Relaxed structures from a DFT study of interstitial Ni at the threading screw (c-type) dislocation in GaN (P63mc)

They can include metastable forms and reference structures, such as a clean host or a free molecule. Learned potentials proposed many of the starting structures, and made any amorphous part.

The host after the guest has left (336 Ga and 336 N atoms), relaxed in r2SCAN:
672
Lattice="17.5781 -19.2567 2.5678 20.6375 19.2567 -2.5087 0 0 10.3674" pbc="T T T"
N 15.395 13.265 -1.453
N 20.149 10.537 -1.255
N 23.317 10.558 -1.295
N 24.894 13.334 -1.286
N 18.563 13.287 -1.225
N 21.726 13.318 -1.171
N 20.125 16.075 -0.972
N 23.292 16.095 -0.997
Ga 13.751 8.681 -0.946
Ga 26.517 8.741 -0.85
Ga 15.351 11.425 -0.843
Ga 15.347 5.939 -0.673
Ga 16.946 8.687 -0.703
Ga 23.333 8.722 -0.65
Ga 24.922 11.483 -0.719
Ga 24.933 5.974 -0.634
Ga 20.142 8.705 -0.601
Ga 18.543 11.439 -0.643
Ga 21.733 11.464 -0.601
Ga 16.95 14.175 -0.626
Ga 18.548 5.953 -0.512
Ga 21.742 5.967 -0.497
Ga 20.13 14.204 -0.483
Ga 23.319 14.224 -0.512
N 4.241 3.239 -0.251
Ga 16.959 3.207 -0.33
Ga 20.154 3.217 -0.271
Ga 23.343 3.228 -0.315
Ga 18.526 16.948 -0.282
Ga 21.704 16.964 -0.237
Ga 28.167 0.389 0.004
Ga 12.196 0.462 0.018
Ga 15.387 0.467 -0.009
Ga 18.575 0.468 0.005
Ga 21.755 0.475 0.018
Ga 24.925 0.488 0.009
N 7.489 3.226 0.054
N 32.837 3.321 0.111
N 9.259 0.391 0.233
Ga 2.625 2.288 0.233
Ga 23.379 -2.27 0.37
Ga 5.822 2.285 0.352
Ga 34.437 2.273 0.435
Ga 13.825 -2.277 0.487
N 30.738 0.805 0.503
N 9.049 5.941 0.488
Ga 26.542 -2.249 0.582
N 31.229 6.012 0.564
N 10.617 8.691 0.668
Ga 24.968 -5.033 0.75
N 8.944 -3.135 0.784
N 10.735 3.208 0.797
N 29.457 3.389 0.812
N 29.653 8.763 0.786
N 7.428 -5.913 0.935
Ga 12.243 -5.01 0.923
Ga 10.632 -2.236 0.944
Ga 9.046 2.383 0.866
Ga 31.205 2.615 0.893
Ga 7.39 5.027 0.865
Ga 32.898 5.107 0.94
N 31.421 -3.233 1.015
N 12.22 5.935 0.954
N 28.02 6.047 1.005
N 13.791 8.688 1.009
Ga 28.118 -5.095 1.129
Ga 8.983 7.77 1.13
N 26.467 8.767 1.104
N 15.382 11.441 1.109
Ga 10.649 -7.753 1.17
N 24.89 11.512 1.236
N 5.81 -3.157 1.319
Ga 29.7 -2.476 1.301
N 15.372 5.913 1.284
N 24.891 5.973 1.319
N 16.963 8.681 1.25
N 23.308 8.728 1.303
N 18.555 11.45 1.309
N 16.982 14.198 1.325
Ga 29.738 -7.821 1.395
Ga 9.06 -4.972 1.377
N 34.552 -3.217 1.448
N 13.8 3.132 1.429
N 26.465 3.21 1.417
Ga 10.581 5.018 1.377
Ga 29.657 5.149 1.446
N 18.552 5.928 1.442
N 20.139 8.7 1.352
N 21.722 11.481 1.352
N 23.302 14.259 1.442
Ga 7.474 -7.756 1.524
N 21.729 5.947 1.457
Ga 12.163 7.778 1.511
N 20.135 14.233 1.471
Ga 31.337 -5.093 1.596
N 16.973 3.162 1.626
N 23.323 3.189 1.64
Ga 28.093 7.863 1.606
Ga 13.752 10.528 1.605
N 7.16 -0.367 1.664
N 20.152 3.177 1.684
Ga 26.512 10.593 1.743
N 18.544 16.99 1.673
N 21.708 17.004 1.718
Ga 5.872 -5.023 1.793
N 33.038 -0.454 1.771
N 1.03 -0.409 1.846
N 4.162 -0.388 1.804
Ga 15.347 7.775 1.817
Ga 15.355 13.264 1.776
Ga 7.394 -2.247 1.892
N 36.102 -0.414 1.897
N 15.412 0.394 1.947
N 28.078 0.389 1.888
Ga 13.752 5.022 1.854
Ga 26.514 5.077 1.876
Ga 24.923 7.823 1.88
Ga 16.946 10.523 1.861
Ga 23.329 10.565 1.935
Ga 24.922 13.33 1.943
N 12.248 0.288 1.974
N 18.583 0.417 1.961
N 21.756 0.424 1.974
N 24.913 0.417 1.964
Ga 12.23 2.217 2.048
Ga 28.064 2.274 1.973
Ga 18.544 7.786 1.987
Ga 21.738 7.802 2.01
Ga 20.141 10.538 1.977
Ga 18.545 13.27 2.006
Ga 32.953 -2.333 2.08
Ga 16.951 5.037 2.089
Ga 23.336 5.061 2.11
Ga 21.73 13.302 2.059
Ga 4.246 -2.276 2.187
N 2.613 2.353 2.189
Ga 20.147 5.048 2.167
Ga 23.315 16.062 2.231
N 15.381 -16.026 2.338
N 18.601 -16.021 2.258
N 17.015 -2.334 2.28
N 20.202 -2.327 2.258
N 23.394 -2.328 2.328
Ga 8.803 0.346 2.308
Ga 15.382 2.287 2.312
Ga 24.93 2.314 2.312
N 5.8 2.381 2.301
Ga 20.122 16.039 2.255
N 13.836 -2.357 2.438
Ga 31.476 0.546 2.39
Ga 18.565 2.298 2.397
Ga 21.75 2.306 2.405
N 34.433 2.341 2.394
N 16.999 -13.284 2.523
N 20.207 -13.286 2.514
N 18.613 -5.068 2.485
N 21.806 -5.069 2.521
N 26.598 -2.34 2.546
N 18.607 -10.546 2.615
N 17.014 -7.803 2.64
N 20.21 -7.809 2.614
N 15.42 -5.072 2.593
Ga 2.602 0.463 2.587
Ga 5.714 0.475 2.584
N 23.42 -13.296 2.685
N 13.81 -13.243 2.703
N 21.812 -10.552 2.678
N 15.413 -10.53 2.709
N 23.408 -7.811 2.737
N 24.998 -5.064 2.706
Ga 17.004 -0.451 2.7
Ga 20.176 -0.446 2.703
Ga 23.348 -0.435 2.729
Ga 26.54 -0.403 2.733
Ga 34.523 0.425 2.678
Ga 37.669 0.452 2.662
Ga 17.007 -16.972 2.811
N 13.816 -7.8 2.817
Ga 13.845 -0.455 2.754
N 8.962 2.272 2.824
N 31.232 2.49 2.818
N 7.418 5.057 2.818
N 25.012 -10.563 2.899
N 12.232 -5.079 2.874
N 10.677 -2.416 2.904
N 32.865 5.113 2.894
N 12.205 -10.509 2.953
N 26.596 -7.814 3.001
Ga 18.614 -3.199 2.978
Ga 21.793 -3.195 3.005
Ga 4.197 3.211 2.976
Ga 18.604 -14.22 3.07
Ga 21.788 -14.223 3.147
N 10.61 -7.751 3.126
N 28.184 -5.067 3.082
Ga 15.444 -3.203 3.072
Ga 10.715 -0.529 3.108
N 9.029 7.758 3.088
Ga 15.418 -14.218 3.158
Ga 20.199 -11.467 3.242
Ga 17.029 -5.952 3.211
Ga 20.205 -5.953 3.178
Ga 24.976 -3.177 3.158
N 29.827 -2.378 3.2
Ga 17.017 -11.464 3.256
Ga 18.613 -8.71 3.262
Ga 21.793 -8.712 3.315
Ga 23.383 -5.952 3.29
N 9.008 -4.979 3.338
Ga 7.373 3.177 3.267
Ga 32.877 3.231 3.327
N 10.627 4.966 3.339
Ga 23.38 -11.475 3.393
Ga 13.84 -11.43 3.428
Ga 15.435 -8.7 3.361
N 29.781 -7.808 3.351
Ga 13.854 -5.959 3.399
Ga 12.302 -3.229 3.373
N 29.636 5.077 3.397
Ga 24.968 -8.723 3.515
N 7.429 -7.736 3.481
N 31.386 -5.065 3.546
N 12.205 7.743 3.469
Ga 12.241 -8.678 3.602
Ga 26.542 -5.964 3.562
Ga 28.122 -3.203 3.581
N 28.065 7.826 3.561
N 13.792 10.516 3.56
Ga 10.651 -11.422 3.74
Ga 10.654 -5.915 3.746
Ga 8.977 5.918 3.713
N 26.484 10.583 3.698
N 15.382 13.289 3.725
Ga 28.147 -8.725 3.831
N 5.839 -4.97 3.751
N 13.798 4.98 3.812
N 26.467 5.063 3.835
Ga 31.294 5.981 3.782
N 15.38 7.755 3.773
N 24.897 7.812 3.835
N 16.969 10.525 3.813
Ga 9.061 -8.666 3.936
N 7.424 -2.165 3.852
N 28 2.313 3.932
N 18.557 7.772 3.94
Ga 10.572 8.687 3.895
N 20.143 10.544 3.929
N 23.313 10.566 3.889
N 24.891 13.338 3.899
Ga 29.733 -5.973 3.963
Ga 9.076 -3.153 3.989
N 33.003 -2.32 4.014
N 12.242 2.176 3.991
Ga 10.563 3.134 3.991
Ga 29.704 3.21 3.968
N 16.971 5.007 4.044
N 21.73 7.791 3.963
Ga 29.701 8.745 4.013
N 18.551 13.301 3.96
N 21.72 13.323 4.013
N 4.248 -2.228 4.142
Ga 29.718 -0.67 4.06
N 20.146 5.023 4.12
N 23.314 5.039 4.065
Ga 7.474 -5.913 4.163
Ga 31.347 -3.256 4.241
Ga 12.154 5.923 4.181
Ga 28.104 5.998 4.23
Ga 13.751 8.687 4.237
N 20.111 16.083 4.212
N 23.286 16.098 4.188
N 31.314 0.218 4.298
N 15.386 2.246 4.266
N 24.895 2.285 4.271
Ga 26.515 8.748 4.335
Ga 15.345 11.442 4.335
N 18.565 2.263 4.351
N 21.738 2.273 4.36
Ga 5.89 -3.168 4.545
N 2.636 0.502 4.54
N 5.841 0.536 4.516
Ga 15.347 5.942 4.511
Ga 24.923 5.995 4.549
Ga 16.943 8.694 4.479
Ga 23.328 8.731 4.534
Ga 18.537 11.448 4.539
Ga 24.919 11.487 4.466
N 34.483 0.48 4.638
N 37.663 0.492 4.617
Ga 26.514 3.275 4.642
Ga 20.138 8.71 4.582
Ga 21.729 11.469 4.583
Ga 16.935 14.194 4.554
Ga 34.529 -3.262 4.681
N 13.776 -0.504 4.71
N 16.979 -0.488 4.655
N 20.162 -0.483 4.657
N 23.321 -0.481 4.686
N 26.416 -0.483 4.704
Ga 13.745 3.196 4.652
Ga 18.545 5.957 4.671
Ga 21.737 5.973 4.686
Ga 20.124 14.21 4.7
Ga 23.316 14.226 4.672
N 17.001 -16.913 4.769
N 18.6 -3.224 4.933
Ga 7.5 -0.401 4.903
Ga 28.011 0.541 4.917
N 4.24 3.237 4.933
Ga 16.958 3.209 4.853
Ga 20.151 3.22 4.912
Ga 23.336 3.238 4.865
Ga 18.511 16.954 4.908
Ga 21.697 16.966 4.947
N 18.601 -14.173 5.024
N 15.393 -3.225 5.028
N 21.803 -3.226 4.962
Ga 32.865 -0.524 4.966
Ga 4.25 -0.447 5.038
N 15.404 -14.175 5.114
N 21.796 -14.168 5.1
N 20.209 -5.965 5.132
N 25.016 -3.224 5.121
Ga 1.048 -0.461 5.076
Ga 36.075 -0.483 5.128
N 10.46 -0.401 5.088
N 17.004 -11.438 5.209
N 20.205 -11.439 5.195
N 18.607 -8.701 5.215
N 17.005 -5.959 5.164
N 23.414 -5.971 5.246
Ga 12.195 0.463 5.202
Ga 15.386 0.468 5.175
Ga 18.572 0.47 5.19
Ga 21.745 0.48 5.204
Ga 24.894 0.507 5.191
N 7.488 3.224 5.237
N 23.405 -11.455 5.347
N 15.406 -8.69 5.315
N 21.81 -8.709 5.268
N 12.165 -3.196 5.336
N 32.838 3.271 5.298
N 13.81 -11.417 5.382
N 13.796 -5.949 5.355
N 9.257 0.39 5.417
Ga 2.625 2.287 5.417
Ga 18.598 -16.048 5.485
N 25.009 -8.729 5.47
N 26.61 -5.974 5.516
Ga 17.009 -2.28 5.509
Ga 20.197 -2.278 5.486
Ga 5.821 2.284 5.535
Ga 15.413 -16.057 5.554
N 12.2 -8.68 5.558
N 28.256 -3.179 5.551
Ga 23.383 -2.267 5.553
Ga 34.466 2.26 5.605
Ga 20.192 -13.296 5.744
N 10.61 -11.433 5.697
N 10.589 -5.918 5.705
Ga 18.612 -5.03 5.715
Ga 13.825 -2.276 5.671
N 9.048 5.937 5.671
N 31.241 5.995 5.744
Ga 17.014 -13.297 5.752
Ga 18.608 -10.541 5.845
N 28.196 -8.74 5.787
Ga 20.204 -7.787 5.844
Ga 15.428 -5.028 5.824
Ga 21.796 -5.031 5.751
Ga 26.564 -2.228 5.754
Ga 13.85 -13.27 5.931
Ga 23.373 -13.307 5.912
Ga 15.432 -10.527 5.94
Ga 21.791 -10.546 5.908
N 9.018 -8.677 5.893
Ga 17.022 -7.78 5.871
N 29.792 -5.971 5.917
Ga 24.975 -5.023 5.934
N 10.616 8.682 5.851
Ga 13.836 -7.774 6.048
Ga 23.387 -7.792 5.966
N 8.943 -3.134 5.969
Ga 9.046 2.381 6.049
N 10.735 3.206 5.981
N 29.596 3.257 5.958
Ga 7.389 5.024 6.048
N 29.657 8.749 5.97
Ga 24.975 -10.565 6.126
N 7.426 -5.911 6.119
Ga 12.243 -5.009 6.107
Ga 10.632 -2.235 6.128
Ga 32.908 5.099 6.117
N 12.221 5.931 6.137
Ga 12.243 -10.519 6.181
Ga 26.562 -7.801 6.226
N 31.369 -3.171 6.188
Ga 31.309 2.578 6.167
N 28.054 5.992 6.187
N 13.793 8.676 6.192
Ga 28.145 -5.023 6.285
Ga 8.981 7.765 6.313
N 26.481 8.746 6.289
N 15.397 11.409 6.289
Ga 10.65 -7.751 6.354
N 16.969 8.669 6.433
N 24.897 11.504 6.42
N 5.808 -3.156 6.503
N 15.374 5.908 6.468
N 24.911 5.954 6.506
N 20.145 8.694 6.536
N 23.317 8.719 6.488
N 18.561 11.442 6.492
N 21.728 11.477 6.536
N 16.993 14.182 6.507
Ga 29.738 -7.805 6.579
Ga 9.06 -4.971 6.561
N 34.527 -3.185 6.634
Ga 29.715 -2.253 6.615
N 13.801 3.129 6.613
N 26.517 3.172 6.603
Ga 10.581 5.015 6.561
Ga 29.694 5.086 6.598
N 18.558 5.922 6.626
N 21.738 5.94 6.641
N 23.307 14.256 6.625
Ga 7.473 -7.754 6.707
Ga 12.163 7.772 6.695
N 20.142 14.232 6.654
Ga 31.325 -5.042 6.768
N 7.157 -0.366 6.848
N 16.977 3.158 6.81
N 23.346 3.176 6.823
Ga 28.108 7.83 6.784
Ga 13.758 10.514 6.786
N 28.234 0.355 6.904
N 20.162 3.172 6.869
Ga 26.519 10.58 6.925
N 18.555 16.993 6.861
N 21.714 17.005 6.901
Ga 5.871 -5.021 6.977
N 1.011 -0.406 7.031
N 4.155 -0.387 6.988
N 32.823 -0.361 6.976
Ga 13.753 5.019 7.038
Ga 15.35 7.769 7.001
Ga 16.957 10.506 7.045
Ga 15.382 13.219 6.958
Ga 7.392 -2.247 7.077
N 36.049 -0.409 7.086
N 15.415 0.392 7.131
N 18.593 0.415 7.146
Ga 28.142 2.286 7.138
Ga 26.533 5.055 7.072
Ga 24.932 7.811 7.065
Ga 23.335 10.559 7.119
Ga 24.926 13.325 7.126
Ga 32.908 -2.296 7.215
N 29.503 -0.33 7.247
N 12.25 0.286 7.158
N 21.783 0.421 7.161
N 24.994 0.405 7.158
Ga 12.231 2.216 7.232
Ga 18.55 7.778 7.171
Ga 21.744 7.796 7.194
Ga 20.147 10.532 7.16
Ga 18.558 13.26 7.189
Ga 21.735 13.299 7.242
Ga 16.954 5.034 7.273
Ga 23.345 5.052 7.296
N 18.602 -16.022 7.441
Ga 4.242 -2.275 7.371
N 20.21 -2.327 7.442
N 2.61 2.352 7.373
Ga 20.152 5.043 7.352
Ga 20.132 16.038 7.44
Ga 23.32 16.06 7.415
N 15.389 -16.024 7.514
N 17.018 -2.335 7.464
N 23.412 -2.33 7.511
Ga 8.801 0.345 7.493
Ga 15.384 2.285 7.497
Ga 24.954 2.305 7.506
N 5.797 2.38 7.484
N 13.837 -2.358 7.622
Ga 18.571 2.296 7.581
Ga 21.763 2.303 7.592
N 34.433 2.358 7.565
N 17 -13.285 7.707
N 20.207 -13.287 7.698
N 18.614 -5.068 7.669
N 21.808 -5.068 7.705
N 26.648 -2.36 7.732
N 18.607 -10.546 7.798
N 17.014 -7.804 7.824
N 20.21 -7.808 7.797
N 15.42 -5.073 7.777
Ga 34.454 0.446 7.835
Ga 2.591 0.462 7.77
Ga 5.71 0.475 7.768
Ga 37.642 0.453 7.843
N 13.814 -13.255 7.887
N 23.418 -13.299 7.868
N 21.81 -10.553 7.862
N 15.412 -10.534 7.893
N 23.407 -7.813 7.921
N 25.001 -5.068 7.889
Ga 13.847 -0.456 7.937
Ga 17.01 -0.452 7.884
Ga 20.19 -0.447 7.887
Ga 23.384 -0.438 7.916
Ga 31.305 0.478 7.884
Ga 17.01 -16.975 7.993
N 13.815 -7.802 8.001
Ga 26.604 -0.431 7.966
N 8.961 2.271 8.007
N 7.417 5.055 8.001
N 25.008 -10.572 8.081
N 12.205 -10.517 8.137
N 12.232 -5.081 8.058
N 10.678 -2.417 8.088
N 31.253 2.368 8.071
N 32.848 5.094 8.064
N 26.588 -7.841 8.18
N 28.172 -5.149 8.242
Ga 18.618 -3.198 8.161
Ga 21.802 -3.194 8.189
Ga 4.195 3.21 8.16
Ga 15.424 -14.222 8.346
Ga 18.605 -14.221 8.254
Ga 21.787 -14.225 8.33
N 10.61 -7.756 8.311
Ga 15.445 -3.203 8.256
Ga 24.993 -3.181 8.34
Ga 10.715 -0.53 8.291
N 9.026 7.754 8.271
Ga 17.018 -11.465 8.44
Ga 20.198 -11.468 8.426
Ga 18.613 -8.71 8.446
Ga 17.029 -5.952 8.394
Ga 20.206 -5.952 8.361
Ga 15.435 -8.702 8.545
Ga 21.791 -8.713 8.498
N 29.783 -7.832 8.535
Ga 23.382 -5.953 8.473
N 9.008 -4.981 8.522
N 29.885 -2.68 8.51
Ga 7.372 3.175 8.45
Ga 32.906 3.227 8.54
N 10.626 4.964 8.522
Ga 23.377 -11.48 8.576
Ga 13.84 -11.435 8.613
Ga 13.855 -5.96 8.583
Ga 12.302 -3.231 8.557
N 29.638 5.041 8.555
Ga 24.961 -8.736 8.697
N 7.431 -7.742 8.664
Ga 26.531 -6 8.738
N 31.43 -5.147 8.72
N 12.204 7.739 8.653
N 28.069 7.811 8.738
N 13.794 10.507 8.743
Ga 12.241 -8.683 8.785
Ga 28.123 -3.333 8.787
Ga 10.654 -11.435 8.926
Ga 10.655 -5.919 8.929
N 5.842 -4.973 8.934
Ga 8.976 5.915 8.896
N 26.487 10.576 8.88
Ga 28.145 -8.736 9.013
N 7.426 -2.166 9.035
N 13.798 4.978 8.995
N 26.484 5.019 9.025
Ga 31.285 5.968 8.973
N 15.381 7.751 8.957
N 24.904 7.796 9.019
N 16.974 10.515 8.999
Ga 9.062 -8.675 9.12
Ga 29.748 -5.998 9.138
N 28.016 2.177 9.089
N 18.56 7.768 9.124
N 21.734 7.785 9.146
Ga 10.57 8.681 9.079
Ga 9.077 -3.155 9.173
N 33.034 -2.342 9.16
Ga 29.637 -0.962 9.225
N 12.242 2.175 9.176
Ga 10.562 3.132 9.175
N 16.973 5.005 9.228
N 23.319 5.028 9.248
Ga 29.699 8.74 9.197
Ga 7.476 -5.918 9.346
N 4.252 -2.229 9.326
Ga 29.592 3.23 9.253
N 20.149 5.02 9.304
Ga 31.429 -3.364 9.442
Ga 12.154 5.92 9.365
Ga 28.102 5.99 9.422
N 15.386 2.245 9.45
N 18.566 2.262 9.535
N 21.741 2.269 9.544
N 24.899 2.264 9.455
Ga 5.892 -3.169 9.728
N 2.64 0.504 9.722
N 5.843 0.537 9.7
N 16.981 -0.489 9.838
N 20.167 -0.484 9.84
N 31.279 -0.05 9.813
N 34.498 0.499 9.784
N 37.674 0.498 9.795
Ga 13.745 3.195 9.835
Ga 26.542 3.207 9.832
Ga 34.555 -3.284 9.858
N 13.777 -0.505 9.893
N 23.337 -0.487 9.865
N 26.474 -0.504 9.909
N 16.995 -16.913 9.95
N 18.599 -3.225 10.116
N 21.801 -3.228 10.144
Ga 7.501 -0.4 10.086
N 18.598 -14.174 10.208
N 15.392 -3.226 10.212
Ga 33.012 -0.635 10.206
Ga 4.253 -0.447 10.221
N 15.4 -14.177 10.301
N 21.794 -14.17 10.283
N 17.004 -5.961 10.348
N 20.207 -5.966 10.315
N 25.005 -3.237 10.299
Ga 1.054 -0.46 10.258
Ga 36.089 -0.469 10.305
N 10.461 -0.401 10.271
N 17.002 -11.439 10.393
N 20.202 -11.441 10.379
N 18.606 -8.702 10.399
N 23.408 -5.977 10.429
N 23.402 -11.46 10.53
N 15.404 -8.693 10.499
N 21.807 -8.712 10.452
N 13.795 -5.951 10.539
N 12.165 -3.196 10.52
N 13.805 -11.425 10.565
Ga 15.412 -16.06 10.746
Ga 18.594 -16.051 10.669
N 12.198 -8.685 10.741
N 25.001 -8.741 10.653
N 26.589 -6.005 10.698
Ga 17.009 -2.28 10.693
Ga 20.196 -2.279 10.67
N 28.18 -3.284 10.754
Ga 17.011 -13.298 10.937
Ga 20.19 -13.297 10.927
N 10.607 -11.445 10.881
N 10.589 -5.921 10.888
Ga 18.611 -5.031 10.899
Ga 21.794 -5.033 10.934
Ga 18.606 -10.542 11.029
N 28.192 -8.749 10.972
Ga 20.202 -7.788 11.028
Ga 15.427 -5.029 11.007
Ga 13.84 -13.278 11.117
Ga 23.371 -13.31 11.096
Ga 15.428 -10.531 11.124
Ga 21.789 -10.548 11.092
N 9.019 -8.682 11.075
Ga 17.02 -7.782 11.055
N 29.788 -5.988 11.101
Ga 13.834 -7.776 11.231
Ga 23.383 -7.796 11.15
Ga 24.971 -10.572 11.311
Ga 12.239 -10.524 11.365
Ga 26.552 -7.821 11.414
